Relaxed structures from a DFT study of these cases:
- a Ga vacancy with added H near the interface of amorphous HfO2 on amorphous InGa3Zn2O8
- a Ga vacancy near the interface of amorphous HfO2 on amorphous InGa3Zn2O8

They can include metastable forms and reference structures, such as a clean host or a free molecule. Learned potentials proposed many of the starting structures, and made any amorphous part.

A periodic cell (Ga29HHf40In10O160Zn20, charge +1, net moment 1 μB), relaxed in r2SCAN:
260
Lattice="11 0 0 0 11 0 0 0 25.96" pbc="T T T"
O 8.29 1.429 0.027
O 6.337 8.388 0.013
Ga 0.896 4.93 0.158
O 0.763 1.431 0.501
Ga 1.932 9.421 0.631
O 4.609 5.751 0.739
O 4.509 10.967 0.714
Zn 4.998 1.867 0.861
O 3.513 8.45 0.917
O 10.372 5.921 0.966
O 0.444 8.307 0.984
In 9.877 2.487 1.13
O 7.892 9.911 1.287
O 1.927 5.755 1.542
Zn 7.542 0.787 1.738
O 7.319 5.886 1.698
Zn 7.199 7.99 1.76
In 9.954 9.793 1.913
Zn 2.817 3.982 1.979
Zn 5.823 4.648 2.007
O 3.397 2.105 2.069
O 1.327 10.467 2.066
Ga 1.652 1.393 2.175
Ga 4.757 9.937 2.242
Ga 0.643 6.921 2.317
O 6.2 2.743 2.385
O 0.927 3.238 2.447
O 9.116 7.781 2.427
O 9.549 0.87 2.474
In 3.64 6.873 2.473
O 9.04 3.771 2.579
Ga 9.038 5.669 2.562
O 5.443 8.187 2.872
O 6.098 0.196 2.997
O 4.2 4.853 3.17
O 1.91 7.945 3.247
Zn 4.785 1.741 3.526
O 10.769 5.883 3.581
O 3.685 10.348 3.65
Zn 7.715 3.011 3.74
Ga 1.916 9.82 3.771
Ga 0.435 4.211 3.951
O 1.378 0.957 4.071
O 10.32 9.733 4.114
O 8.294 6.051 4.337
In 10.264 0.898 4.517
In 9.066 8.017 4.535
Ga 6.94 10.842 4.597
O 3.89 6.822 4.744
Ga 5.651 7.93 4.756
O 7.219 9.067 4.816
O 8.189 1.23 4.903
O 4.094 2.738 5.029
Ga 3.742 4.83 4.984
O 10.471 3.084 5.068
O 1.923 4.441 5.099
O 7 3.62 5.448
O 1.83 9.37 5.584
In 2.244 1.97 5.652
Ga 7.506 5.343 5.811
Ga 2.945 7.968 5.848
O 5.91 0.68 5.881
O 6.257 6.668 5.967
O 4.687 8.842 6.212
O 9.916 7.895 6.409
Zn 0.053 9.453 6.353
O 10.916 0.465 6.518
Zn 5.349 3.109 6.492
Ga 7.671 1.63 6.721
Ga 4.712 10.614 6.788
Ga 10.601 3.451 6.87
O 4.125 4.646 6.902
O 3.103 0.507 6.956
Zn 1.955 5.087 7.208
O 2.228 7.063 7.234
O 1.352 2.892 7.281
O 0 5.135 7.485
O 8.335 5.411 7.488
O 8.303 10.979 7.508
O 9.233 2.506 7.648
Ga 9.834 6.514 7.567
Zn 5.856 7.604 7.568
O 6.587 2.55 7.926
Ga 9.957 0.687 8.091
Ga 2.116 10.609 8.253
O 0.467 9.776 8.374
O 5.539 10.68 8.426
O 7.369 8.22 8.703
O 3.301 9.282 8.787
Ga 7.26 10.06 8.767
Zn 2.216 2.513 8.897
Ga 4.437 4.8 8.862
O 4.721 6.894 8.944
Ga 2.935 7.349 8.928
In 7.916 4.026 9.139
H 9.007 7.954 9.126
Zn 5.477 1.535 9.158
O 9.93 7.56 9.236
O 4.097 2.928 9.258
O 2.623 5.319 9.251
O 6.097 4.906 9.595
O 2.242 0.682 9.719
O 10.216 0.779 9.859
Ga 0.362 8.787 9.882
O 7.636 0.035 10.256
O 1.728 7.632 10.273
In 6.515 6.958 10.357
Ga 4.04 9.978 10.366
O 1.512 3.069 10.634
O 8.325 5.663 10.68
O 8.424 2.923 10.798
O 4.849 0.723 10.863
O 5.606 9.08 10.897
Zn 0.791 1.188 10.99
Ga 1.929 4.841 10.972
Ga 8.89 1.199 11.242
In 3.549 2.352 11.393
O 8.289 8.441 11.445
In 9.81 6.825 11.468
Ga 6.4 10.734 11.627
O 3.594 4.402 11.736
O 0.065 8.793 11.717
O 2.918 9.611 11.789
O 0.681 5.816 11.919
Zn 7.898 4.068 12.292
O 6.044 6.667 12.337
Ga 1.939 8.101 12.263
O 10.462 0.857 12.442
O 8.269 9.332 12.417
O 7.501 0.958 12.611
O 2.399 1.236 12.713
Ga 4.855 5.316 12.726
O 3.39 6.968 12.758
Zn 5.244 8.348 12.961
O 6.117 3.915 13.051
Zn 10.234 9.965 13.1
O 5.442 10.39 13.207
Zn 3.467 10.669 13.312
O 0.847 3.49 13.466
O 9.765 6.925 13.491
O 9.196 4.255 13.741
Hf 0.03 5.255 13.858
Hf 0.879 1.682 14.037
O 1.711 8.251 14.207
Hf 6.615 0.675 14.459
O 4.342 5.152 14.573
Zn 8.413 6.522 14.777
Hf 3.281 6.896 14.826
O 5.038 7.949 14.909
O 0.069 10.553 14.851
O 4.865 1.864 14.961
Hf 5.748 3.746 15.116
O 2.899 10.452 15.099
O 8.14 10.562 15.057
O 10.165 2.034 15.171
O 1.575 5.642 15.184
O 7.43 2.409 15.272
O 7.259 5.096 15.641
O 2.088 1.932 15.696
O 10.02 5.541 15.738
Hf 9.002 3.673 15.762
O 5.546 10.474 15.765
Hf 1.416 9.366 16.013
Hf 9.542 0.393 16.083
O 7.939 7.777 16.131
Hf 3.991 0.634 16.374
Hf 6.171 8.708 16.506
O 2.725 7.757 16.655
O 10.958 7.856 16.683
O 10.946 3.728 17.037
Hf 0.599 5.961 16.959
O 5.427 3.918 17.141
Hf 1.765 2.909 17.375
O 10.442 10.173 17.446
O 5.44 7.008 17.496
O 2.495 10.411 17.579
O 5.716 1.052 17.703
O 8.402 4.072 17.703
Hf 9.185 8.318 17.714
O 9.329 1.558 17.794
Hf 6.821 5.469 17.79
O 7.676 9.717 17.819
O 2.163 4.839 17.948
O 3.423 1.936 18.052
O 5.125 9.421 18.229
Hf 3.718 7.931 18.466
O 0.885 1.644 18.639
O 8.245 6.731 18.656
Hf 5.28 2.741 18.826
Hf 9.982 3.469 18.872
O 10.739 5.624 18.851
O 1.69 7.495 19.06
Hf 10.107 0.282 19.183
Hf 6.435 10.842 19.194
Hf 2.672 0.395 19.412
O 6.181 4.628 19.531
O 10.138 8.329 19.546
O 3.854 6.296 19.636
O 6.928 1.99 19.808
Hf 1.766 5.566 19.897
O 4.595 0.864 20.092
O 3.219 9.384 20.082
O 0.812 10.632 20.128
O 8.403 10.708 20.11
O 0.759 3.806 20.27
O 8.906 4.43 20.29
O 9.877 1.95 20.413
Hf 9.463 6.427 20.415
O 4.185 3.387 20.46
Hf 0.97 8.666 20.561
O 6.159 9.741 20.986
O 2.324 1.545 21.201
Hf 7.553 3.245 21.242
Hf 4.757 5.264 21.191
O 0.406 6.691 21.286
O 8.064 7.643 21.295
Hf 0.533 2.266 21.535
O 2.667 5.544 21.727
Hf 8.112 9.597 21.792
Hf 4.394 9.033 21.869
Hf 4.222 1.966 22
O 6.646 4.887 22.037
O 5.287 7.161 21.996
O 10.289 9.393 21.953
O 2.326 8.38 22.16
O 6.237 2.139 22.534
O 9.148 5.708 22.486
O 4.23 10.944 22.573
O 8.762 2.792 22.87
O 4.256 3.957 22.915
Hf 7.263 6.663 22.937
O 0.577 3.462 23.139
Hf 1.692 6.714 23.075
O 0.456 0.933 23.314
O 7.18 8.699 23.468
O 8.681 10.776 23.464
Hf 10.678 10.133 23.719
Hf 9.741 4.346 23.801
O 0.483 8.236 24.047
O 4.314 8.918 24.027
O 3.269 1.741 24.108
Hf 7.236 2.197 24.367
O 3.166 6.317 24.407
O 0.336 5.806 24.488
O 5.852 5.963 24.48
Hf 4.031 10.859 24.6
O 6.19 0.332 24.716
Hf 1.363 2.161 24.705
O 8.525 6.732 24.744
Hf 4.238 4.485 24.774
O 8.112 3.992 24.967
Hf 7.557 9.887 25.114
O 2.053 10.397 25.066
O 5.585 3.051 25.414
Hf 10.256 7.401 25.407
Hf 4.676 7.468 25.368
O 9.642 9.424 25.419
O 10.756 3.526 25.528
O 2.432 3.841 25.634
Zn 7.328 5.535 25.784

A periodic cell (Ga29HHf40In10O160Zn20, charge +1, net moment 1 μB), relaxed in r2SCAN:
260
Lattice="11 0 0 0 11 0 0 0 25.96" pbc="T T T"
O 8.298 1.436 0.043
O 6.338 8.388 0.011
Ga 0.897 4.928 0.161
O 0.77 1.421 0.5
Ga 1.921 9.426 0.631
O 4.603 5.751 0.741
O 4.498 10.971 0.712
Zn 5 1.868 0.898
O 3.504 8.454 0.918
O 10.368 5.925 0.961
O 0.429 8.31 0.988
In 9.889 2.484 1.148
O 7.916 9.884 1.277
O 1.915 5.747 1.551
Zn 7.559 0.758 1.741
O 7.304 5.878 1.71
Zn 7.194 7.984 1.769
Zn 2.798 3.966 2.002
Zn 5.807 4.643 2.029
In 9.953 9.766 1.95
O 3.384 2.092 2.092
O 1.317 10.46 2.075
Ga 1.641 1.381 2.185
Ga 4.741 9.925 2.234
Ga 0.625 6.915 2.321
O 6.175 2.739 2.421
O 0.898 3.221 2.443
O 9.557 0.854 2.477
In 3.616 6.863 2.47
O 9.098 7.755 2.468
O 9.031 3.768 2.588
Ga 9.019 5.668 2.584
O 5.416 8.169 2.865
O 6.104 0.162 2.972
O 4.175 4.845 3.176
O 1.891 7.951 3.245
Zn 4.767 1.694 3.564
O 10.756 5.873 3.583
O 3.68 10.358 3.649
Zn 7.703 2.998 3.748
Ga 1.908 9.829 3.785
Ga 0.386 4.189 3.949
O 1.363 0.945 4.082
O 10.283 9.708 4.133
O 8.287 6.011 4.372
In 10.244 0.873 4.531
In 9.047 7.979 4.589
Ga 6.929 10.808 4.588
O 3.828 6.798 4.736
Ga 5.617 7.9 4.744
O 7.185 9.03 4.82
O 8.163 1.208 4.872
O 4.068 2.738 5.041
Ga 3.692 4.823 4.992
O 10.438 3.057 5.071
O 1.882 4.386 5.088
O 7.031 3.575 5.503
O 1.787 9.355 5.591
In 2.196 2.006 5.659
O 5.857 0.677 5.815
Ga 2.889 7.942 5.832
Ga 7.503 5.328 5.859
O 6.175 6.591 5.925
O 4.631 8.826 6.182
Zn 0.004 9.416 6.378
O 10.887 0.434 6.523
Zn 5.303 3.135 6.503
O 9.829 7.9 6.489
Ga 7.624 1.673 6.673
Ga 4.676 10.613 6.738
O 3.056 0.492 6.945
Ga 10.531 3.481 6.869
O 4.044 4.63 6.918
Zn 1.849 5.072 7.245
O 2.185 7.037 7.229
O 1.288 2.904 7.302
O 10.892 5.176 7.424
Zn 5.767 7.572 7.512
O 8.229 10.988 7.458
O 9.185 2.493 7.63
O 8.25 5.442 7.567
Ga 9.741 6.595 7.767
O 6.536 2.546 7.918
Ga 9.879 0.684 8.052
Ga 2.101 10.538 8.223
O 0.471 9.715 8.366
O 5.481 10.667 8.384
O 7.192 8.187 8.646
Ga 7.213 10.01 8.707
O 3.262 9.218 8.835
Zn 2.187 2.409 8.866
Ga 4.351 4.771 8.876
O 4.666 6.816 8.908
Ga 2.913 7.316 8.899
Zn 5.453 1.502 9.124
In 7.815 4.019 9.145
O 4.037 2.887 9.242
O 2.531 5.311 9.311
O 10.14 7.396 9.4
O 2.264 0.581 9.724
O 5.984 4.836 9.668
O 10.193 0.685 9.819
Ga 0.212 8.815 9.904
O 7.592 0.013 10.191
In 6.443 6.954 10.311
O 1.757 7.696 10.326
Ga 3.982 10.015 10.384
O 1.503 2.936 10.617
O 8.177 5.603 10.722
H 1.312 6.89 10.705
O 4.863 0.722 10.845
O 8.456 2.918 10.756
O 5.53 9.069 10.92
Zn 0.783 1.06 10.953
Ga 1.868 4.673 11.032
Ga 8.876 1.181 11.167
In 3.574 2.318 11.373
In 9.681 6.79 11.381
O 8.258 8.473 11.391
Ga 6.399 10.705 11.597
O 3.561 4.364 11.774
O 0.652 5.854 11.76
O 0.118 8.926 11.766
O 2.939 9.751 11.888
Zn 7.886 4.043 12.262
O 5.943 6.651 12.298
O 10.46 0.885 12.408
O 8.222 9.353 12.372
O 7.518 0.974 12.532
Ga 1.895 8.374 12.466
Ga 4.893 5.223 12.722
O 2.465 1.297 12.784
O 3.275 7.1 12.792
Zn 5.149 8.353 12.915
O 6.115 3.832 13.073
Zn 10.131 10.049 13.158
O 5.48 10.428 13.21
O 0.83 3.61 13.275
O 9.764 6.978 13.407
Zn 3.55 10.806 13.444
O 9.168 4.352 13.717
Hf 0.018 5.34 13.799
Hf 0.864 1.811 13.948
O 1.646 8.311 14.322
Hf 6.708 0.716 14.399
O 4.348 5.146 14.559
Zn 8.421 6.514 14.727
Hf 3.285 6.895 14.817
O 5.059 7.933 14.904
O 0.193 10.668 14.865
O 8.352 10.657 14.885
O 4.921 1.78 15.091
O 10.162 2.144 15.107
O 1.576 5.66 15.129
Hf 5.726 3.696 15.161
O 3.06 10.383 15.227
O 7.457 2.455 15.254
O 1.96 2.058 15.61
O 7.238 5.118 15.659
O 10.05 5.577 15.7
O 5.841 10.451 15.719
Hf 9.009 3.735 15.751
Hf 9.654 0.473 16.037
O 8.016 7.809 16.078
Hf 1.417 9.406 16.079
Hf 6.224 8.648 16.465
Hf 4.243 0.365 16.562
O 2.736 7.718 16.672
O 10.997 7.861 16.718
Hf 0.645 5.956 16.938
O 10.997 3.76 17.04
O 5.423 3.943 17.169
Hf 1.833 2.896 17.34
O 10.434 10.184 17.433
O 5.501 7.082 17.609
O 5.912 1.109 17.717
O 8.433 4.092 17.702
Hf 9.213 8.316 17.722
O 2.444 10.365 17.659
O 9.393 1.592 17.78
Hf 6.846 5.466 17.812
O 2.205 4.844 17.93
O 7.632 9.629 17.885
O 3.497 1.858 17.996
O 4.967 9.634 17.965
Hf 3.71 7.988 18.462
O 0.943 1.645 18.63
O 8.285 6.721 18.645
Hf 5.317 2.74 18.843
O 10.782 5.642 18.847
Hf 10.035 3.49 18.863
O 1.718 7.523 19.079
Hf 10.158 0.309 19.17
Hf 6.513 10.88 19.214
Hf 2.695 0.409 19.434
O 6.212 4.613 19.545
O 3.873 6.322 19.635
O 10.156 8.336 19.554
O 6.968 1.991 19.855
Hf 1.8 5.579 19.881
O 4.641 0.879 20.076
O 3.291 9.401 20.091
O 8.453 10.725 20.108
O 0.834 10.643 20.153
O 0.796 3.816 20.27
O 8.939 4.435 20.284
O 9.921 1.966 20.404
Hf 9.492 6.424 20.419
O 4.196 3.391 20.459
Hf 0.974 8.673 20.577
O 6.184 9.712 20.933
O 2.356 1.547 21.214
Hf 4.766 5.274 21.189
Hf 7.59 3.264 21.264
O 0.424 6.694 21.29
O 8.088 7.634 21.297
Hf 0.564 2.279 21.54
O 2.686 5.547 21.723
Hf 8.144 9.588 21.784
Hf 4.423 9.033 21.878
Hf 4.252 1.979 22.015
O 6.656 4.894 22.041
O 5.304 7.16 22.003
O 10.305 9.378 21.96
O 2.35 8.382 22.154
O 9.161 5.698 22.492
O 6.258 2.154 22.55
O 4.283 10.95 22.574
O 8.787 2.786 22.882
O 4.27 3.961 22.921
Hf 7.273 6.661 22.943
O 0.597 3.467 23.146
Hf 1.71 6.715 23.075
O 0.467 0.938 23.311
O 7.175 8.709 23.445
O 8.696 10.768 23.451
Hf 10.698 10.134 23.724
Hf 9.756 4.342 23.811
O 0.51 8.236 24.05
O 4.314 8.919 24.035
O 3.282 1.739 24.102
Hf 7.242 2.2 24.389
O 3.175 6.314 24.408
O 0.346 5.804 24.486
O 5.859 5.964 24.488
Hf 4.043 10.861 24.605
O 6.207 0.328 24.728
Hf 1.375 2.156 24.712
O 8.524 6.747 24.745
Hf 4.246 4.482 24.787
O 8.115 4.001 24.966
Hf 7.57 9.875 25.105
O 2.053 10.402 25.062
O 5.587 3.045 25.433
Hf 10.266 7.4 25.4
Hf 4.677 7.466 25.376
O 9.649 9.417 25.396
O 10.762 3.521 25.535
O 2.437 3.838 25.638
Zn 7.335 5.541 25.794

A periodic cell (Ga29HHf40In10O160Zn20, charge +1, net moment 1 μB), relaxed in r2SCAN:
260
Lattice="11 0 0 0 11 0 0 0 25.96" pbc="T T T"
O 8.289 1.419 0.031
O 6.349 8.379 0.011
Ga 0.896 4.937 0.16
O 0.762 1.439 0.497
Ga 1.924 9.427 0.632
O 4.608 5.753 0.737
O 4.5 10.968 0.714
Zn 4.992 1.868 0.858
O 3.506 8.452 0.912
O 10.372 5.931 0.963
O 0.437 8.312 0.977
In 9.875 2.485 1.133
O 7.89 9.913 1.292
O 1.923 5.757 1.546
O 7.316 5.89 1.703
Zn 7.535 0.791 1.751
Zn 7.202 7.995 1.771
In 9.948 9.791 1.926
Zn 2.811 3.984 1.993
Zn 5.822 4.65 2.018
O 3.391 2.106 2.063
O 1.312 10.475 2.063
Ga 1.645 1.395 2.179
Ga 4.734 9.937 2.243
Ga 0.629 6.923 2.315
O 6.207 2.74 2.388
O 9.117 7.781 2.447
O 9.54 0.872 2.486
O 0.926 3.236 2.455
In 3.624 6.875 2.47
O 9.036 3.774 2.574
Ga 9.034 5.672 2.57
O 5.431 8.188 2.857
O 6.08 0.193 3.004
O 4.197 4.852 3.177
O 1.887 7.954 3.244
Zn 4.781 1.746 3.515
O 10.768 5.875 3.58
O 3.659 10.327 3.651
Zn 7.732 3.008 3.753
Ga 1.878 9.826 3.78
Ga 0.423 4.204 3.961
O 1.373 0.956 4.081
O 10.333 9.726 4.109
O 8.304 6.049 4.346
In 10.262 0.878 4.535
In 9.081 8.009 4.566
Ga 6.929 10.833 4.599
O 3.855 6.827 4.727
Ga 5.641 7.931 4.732
O 7.214 9.058 4.803
O 8.186 1.209 4.922
O 4.087 2.721 5.02
Ga 3.734 4.843 4.995
O 10.449 3.061 5.058
O 1.915 4.433 5.111
O 7.029 3.619 5.462
O 1.799 9.374 5.596
In 2.238 1.978 5.665
Ga 7.509 5.356 5.818
Ga 2.921 7.976 5.828
O 5.917 0.668 5.905
O 6.209 6.635 5.913
O 4.671 8.841 6.189
Zn 0.036 9.426 6.418
O 10.902 0.449 6.549
Zn 5.367 3.103 6.452
O 9.861 7.912 6.466
Ga 7.657 1.58 6.745
Ga 4.706 10.599 6.804
Ga 10.551 3.456 6.856
O 4.159 4.628 6.881
O 3.099 0.503 6.963
Zn 1.846 5.116 7.194
O 2.231 7.068 7.227
O 1.304 2.893 7.279
O 10.895 5.16 7.389
O 8.254 5.466 7.532
Zn 5.801 7.582 7.512
O 8.304 10.956 7.544
O 9.201 2.509 7.682
Ga 9.763 6.59 7.724
O 6.577 2.537 7.941
Ga 9.953 0.667 8.123
Ga 2.113 10.579 8.246
O 0.48 9.746 8.414
O 5.547 10.685 8.437
O 7.234 8.178 8.663
Ga 4.402 4.771 8.828
O 3.331 9.269 8.762
Ga 7.26 9.997 8.783
Zn 2.145 2.487 8.898
O 4.719 6.811 8.916
Ga 2.962 7.333 8.912
Zn 5.394 1.525 9.115
In 7.836 4.03 9.066
O 4.034 2.91 9.24
O 2.569 5.279 9.183
O 10.173 7.34 9.355
O 2.281 0.647 9.721
O 6.039 4.821 9.659
Ga 0.409 8.62 9.847
O 10.246 0.817 9.882
O 7.655 0.017 10.257
In 6.504 6.955 10.308
O 1.886 7.621 10.343
Ga 4.022 10.002 10.355
O 1.449 3.045 10.631
O 8.281 5.545 10.721
O 8.685 2.923 10.822
H 9.595 3.261 10.833
O 4.851 0.753 10.866
Ga 1.887 4.834 10.901
O 5.587 9.098 10.903
Zn 0.859 1.063 11.031
Ga 8.94 1.033 11.306
In 3.532 2.377 11.383
In 9.797 6.817 11.379
O 8.292 8.443 11.421
Ga 6.38 10.754 11.61
O 3.543 4.428 11.702
O 0.141 8.766 11.713
O 2.944 9.666 11.812
O 0.625 5.741 11.87
Zn 7.808 4.317 12.323
O 6.05 6.655 12.293
Ga 1.98 8.15 12.268
O 8.297 9.322 12.405
O 10.487 0.771 12.464
O 7.499 0.99 12.579
O 2.383 1.255 12.707
Ga 4.797 5.351 12.696
O 3.419 6.996 12.773
Zn 5.254 8.351 12.932
O 6.064 3.924 13.004
Zn 10.3 9.85 13.127
O 5.456 10.413 13.205
Zn 3.492 10.709 13.33
O 9.734 6.908 13.423
O 0.806 3.462 13.504
O 9.185 4.242 13.693
Hf 0.028 5.258 13.814
Hf 0.878 1.655 14.073
O 1.738 8.283 14.218
Hf 6.608 0.691 14.447
O 4.329 5.17 14.558
Zn 8.418 6.558 14.758
Hf 3.292 6.923 14.839
O 4.854 1.881 14.946
O 5.062 7.972 14.89
O 0.053 10.533 14.873
O 8.118 10.571 15.049
Hf 5.733 3.767 15.097
O 2.875 10.505 15.102
O 10.14 2.009 15.175
O 7.412 2.433 15.242
O 1.565 5.678 15.15
O 7.252 5.114 15.596
O 2.085 1.955 15.715
Hf 8.993 3.677 15.72
O 10.008 5.543 15.694
O 5.534 10.499 15.764
Hf 1.426 9.382 16.035
Hf 9.521 0.375 16.102
O 7.948 7.79 16.129
Hf 3.99 0.666 16.38
Hf 6.183 8.734 16.494
O 2.747 7.792 16.659
O 10.959 7.857 16.675
Hf 0.576 5.949 16.926
O 10.94 3.736 17.019
O 5.428 3.93 17.116
Hf 1.76 2.925 17.396
O 5.442 7.03 17.472
O 10.471 10.18 17.458
O 2.522 10.428 17.59
O 5.722 1.073 17.703
O 8.396 4.083 17.663
Hf 9.197 8.329 17.716
O 9.323 1.557 17.804
Hf 6.821 5.492 17.763
O 7.71 9.758 17.796
O 2.154 4.865 17.927
O 3.428 1.961 18.063
O 5.161 9.431 18.237
Hf 3.73 7.958 18.471
O 0.88 1.65 18.645
O 8.242 6.748 18.646
Hf 5.292 2.768 18.82
O 10.733 5.647 18.832
Hf 9.961 3.473 18.851
O 1.698 7.53 19.065
Hf 10.114 0.29 19.195
Hf 6.444 10.863 19.197
Hf 2.685 0.41 19.425
O 6.158 4.671 19.493
O 10.137 8.347 19.549
O 3.851 6.313 19.623
O 6.939 2.017 19.806
Hf 1.76 5.594 19.879
O 4.61 0.878 20.094
O 3.24 9.406 20.088
O 0.824 10.646 20.138
O 8.405 10.722 20.118
O 0.756 3.824 20.243
O 8.887 4.441 20.257
O 9.872 1.969 20.417
Hf 9.462 6.432 20.405
O 4.2 3.396 20.457
Hf 0.97 8.681 20.569
O 6.166 9.756 20.992
O 2.33 1.573 21.2
Hf 4.76 5.275 21.173
Hf 7.58 3.24 21.26
O 0.404 6.702 21.278
O 8.07 7.651 21.293
Hf 0.537 2.297 21.529
O 2.666 5.55 21.709
Hf 8.115 9.604 21.798
Hf 4.402 9.043 21.872
Hf 4.231 1.98 22.003
O 6.649 4.887 22.014
O 5.295 7.167 21.989
O 10.29 9.41 21.954
O 2.334 8.383 22.156
O 6.247 2.142 22.536
O 9.147 5.693 22.458
O 4.224 10.955 22.573
O 8.773 2.797 22.887
O 4.26 3.967 22.909
Hf 7.265 6.66 22.926
O 0.57 3.482 23.137
Hf 1.698 6.715 23.069
O 0.455 0.948 23.307
O 7.197 8.693 23.475
O 8.677 10.789 23.467
Hf 10.679 10.147 23.721
Hf 9.731 4.371 23.819
O 0.482 8.242 24.035
O 4.324 8.925 24.028
O 3.266 1.751 24.109
Hf 7.239 2.193 24.375
O 3.173 6.324 24.398
O 0.345 5.812 24.487
O 5.855 5.965 24.475
Hf 4.022 10.865 24.6
O 6.182 0.334 24.718
Hf 1.358 2.175 24.702
O 8.549 6.685 24.72
Hf 4.239 4.488 24.772
O 8.103 3.987 24.979
Hf 7.554 9.893 25.12
O 2.045 10.397 25.061
O 5.581 3.051 25.413
Hf 10.26 7.407 25.398
Hf 4.68 7.471 25.369
O 9.631 9.418 25.409
O 10.752 3.535 25.533
O 2.429 3.851 25.627
Zn 7.322 5.539 25.788
